Relaxed structures from a DFT study of the aqueous cleavage of the Si-Si bond of Si(OH)F-Si on an edge of a ten-atom cage cut from silicon and capped with H, as on a (100) face (a cluster model of silicon) by HF2⁻; 3 further explicit waters

They can include metastable forms and fragments. Learned potentials proposed many of the starting structures.

The reactants' complex (3 F, 22 H, 4 O and 10 Si atoms, charge -1, singlet), relaxed in B3LYP-D4 in a continuum of water:
39
pbc="F F F"
O -0.903 2.228 -0.238
Si -0.843 1.01 -1.335
F -1.52 1.575 -2.722
Si -2.163 -0.785 -0.593
Si -1.17 -1.719 1.32
Si 1.041 -2.35 0.847
Si 0.994 -3.983 -0.84
Si 0.001 -3.099 -2.775
Si -2.191 -2.408 -2.29
Si 1.279 -1.276 -3.516
Si 1.362 0.372 -1.847
Si 2.304 -0.513 0.112
F 1.171 3.692 0.148
F 1.478 3.835 2.407
O 0.489 1.551 3.491
O -1.084 4.79 2.997
O -1.985 2.186 2.345
H 1.341 3.766 1.267
H -3.545 -0.311 -0.294
H -1.207 -0.758 2.453
H -1.94 -2.931 1.716
H 1.665 -2.917 2.077
H 0.221 -5.166 -0.369
H 2.379 -4.433 -1.151
H -0.037 -4.142 -3.841
H -2.993 -3.581 -1.845
H -2.829 -1.851 -3.515
H 0.682 -0.702 -4.754
H 2.658 -1.735 -3.84
H 2.135 1.557 -2.316
H 2.342 0.535 1.168
H 3.702 -0.95 -0.155
H -0.111 2.828 -0.116
H 0.931 2.343 3.108
H 0.919 0.795 3.064
H -1.53 3.94 2.784
H -0.141 4.58 2.85
H -1.182 1.84 2.797
H -1.722 2.185 1.401

The products' complex (3 F, 22 H, 4 O and 10 Si atoms, charge -1, singlet), relaxed in B3LYP-D4 in a continuum of water:
39
pbc="F F F"
O -0.855 1.634 1.625
Si -0.436 0.011 1.561
F 0.26 0.204 -0.021
Si -1.777 -1.653 0.621
Si -0.401 -3.297 -0.329
Si 0.866 -2.536 -2.153
Si -0.577 -1.683 -3.789
Si -1.769 0.12 -2.887
Si -3.049 -0.642 -1.071
Si -0.291 1.88 -2.385
Si 1.974 1.293 -2.146
Si 2.503 -0.935 -1.613
F -1.079 -0.205 3.153
F 1.072 -0.326 2.154
O 0.51 3.037 3.657
O 0.071 0.88 5.393
O 2.824 1.969 2.478
H 2.571 2.178 -1.106
H -2.708 -2.31 1.584
H 0.517 -3.849 0.709
H -1.237 -4.436 -0.811
H 1.573 -3.726 -2.72
H -1.519 -2.743 -4.247
H 0.207 -1.233 -4.975
H -2.726 0.62 -3.921
H -4.046 -1.613 -1.61
H -3.825 0.499 -0.505
H -0.388 2.852 -3.515
H -0.752 2.623 -1.179
H 2.664 1.63 -3.427
H 2.893 -1.045 -0.183
H 3.717 -1.299 -2.405
H -0.663 2.118 0.807
H 0.39 2.394 4.392
H 2.072 2.425 2.921
H -0.384 0.422 4.656
H -0.046 2.657 2.942
H 2.453 1.095 2.267
H -0.608 0.991 6.076

An intermediate (3 F, 22 H, 4 O and 10 Si atoms, charge -1, singlet), relaxed in B3LYP-D4 in a continuum of water:
39
pbc="F F F"
O 2.534 1.464 0.808
Si 1.109 0.54 0.693
F 0.214 2.056 0.927
Si -0.046 0.107 -1.324
Si -0.146 -2.215 -1.645
Si -1.131 -3.24 0.226
Si -3.323 -2.426 0.436
Si -3.275 -0.102 0.763
Si -2.256 0.868 -1.118
Si -2.106 0.337 2.754
Si 0.094 -0.455 2.573
Si 0.001 -2.774 2.232
F 2.135 -0.913 0.433
F 3.425 1.727 -2.996
O 2.848 3.223 -1.218
O 0.277 4.056 -0.928
O 3.834 -0.789 -1.791
H 3.149 2.394 -2.247
H 0.579 0.75 -2.518
H -0.985 -2.554 -2.832
H 1.203 -2.795 -1.89
H -1.182 -4.718 0.015
H -4.005 -3.089 1.585
H -4.107 -2.748 -0.791
H -4.676 0.401 0.886
H -2.308 2.354 -1.014
H -3.064 0.489 -2.314
H -2.128 1.798 3.044
H -2.833 -0.339 3.867
H 0.833 -0.166 3.841
H 1.366 -3.369 2.201
H -0.742 -3.451 3.336
H 3.638 0.083 -2.185
H 2.795 2.632 -0.421
H 1.931 3.595 -1.286
H 0.143 3.37 -0.238
H -0.369 3.842 -1.619
H 3.239 -0.86 -1.019
H 3.334 0.917 0.774

An intermediate (3 F, 22 H, 4 O and 10 Si atoms, charge -1, singlet), relaxed in B3LYP-D4 in a continuum of water:
39
pbc="F F F"
O 1.083 -0.568 -2.327
Si 0.75 -2.129 -2.039
F -0.506 -2.53 -2.984
Si 0.367 -2.767 0.161
Si -1.627 -1.764 0.923
Si -1.381 -0.091 2.549
Si 0.293 -0.747 4.054
Si 2.353 -0.716 2.933
Si 2.356 -2.488 1.397
Si 2.669 1.314 1.795
Si 1.068 1.531 0.082
Si -0.771 1.916 1.497
F 1.948 -3.003 -2.693
F -0.357 3.156 -3.56
O -2.853 0.357 -2.887
O -2.622 2.946 -1.969
O -0.49 0.827 -4.103
H -0.38 2.143 -3.807
H 0.113 -4.234 0.046
H -2.46 -2.876 1.464
H -2.346 -1.23 -0.269
H -2.688 0.005 3.268
H 0.328 0.204 5.202
H 0.012 -2.102 4.611
H 3.448 -1.001 3.91
H 2.574 -3.776 2.115
H 3.473 -2.34 0.42
H 4.066 1.251 1.258
H 2.714 2.383 2.845
H 1.354 2.969 -0.315
H -1.997 2.355 0.752
H -0.614 2.941 2.579
H -1.374 0.566 -3.724
H 1.075 0.094 -1.529
H -2.717 -0.257 -2.148
H -1.793 3.149 -2.452
H -2.366 2.922 -1.032
H 0.159 0.333 -3.548
H -2.86 1.256 -2.474
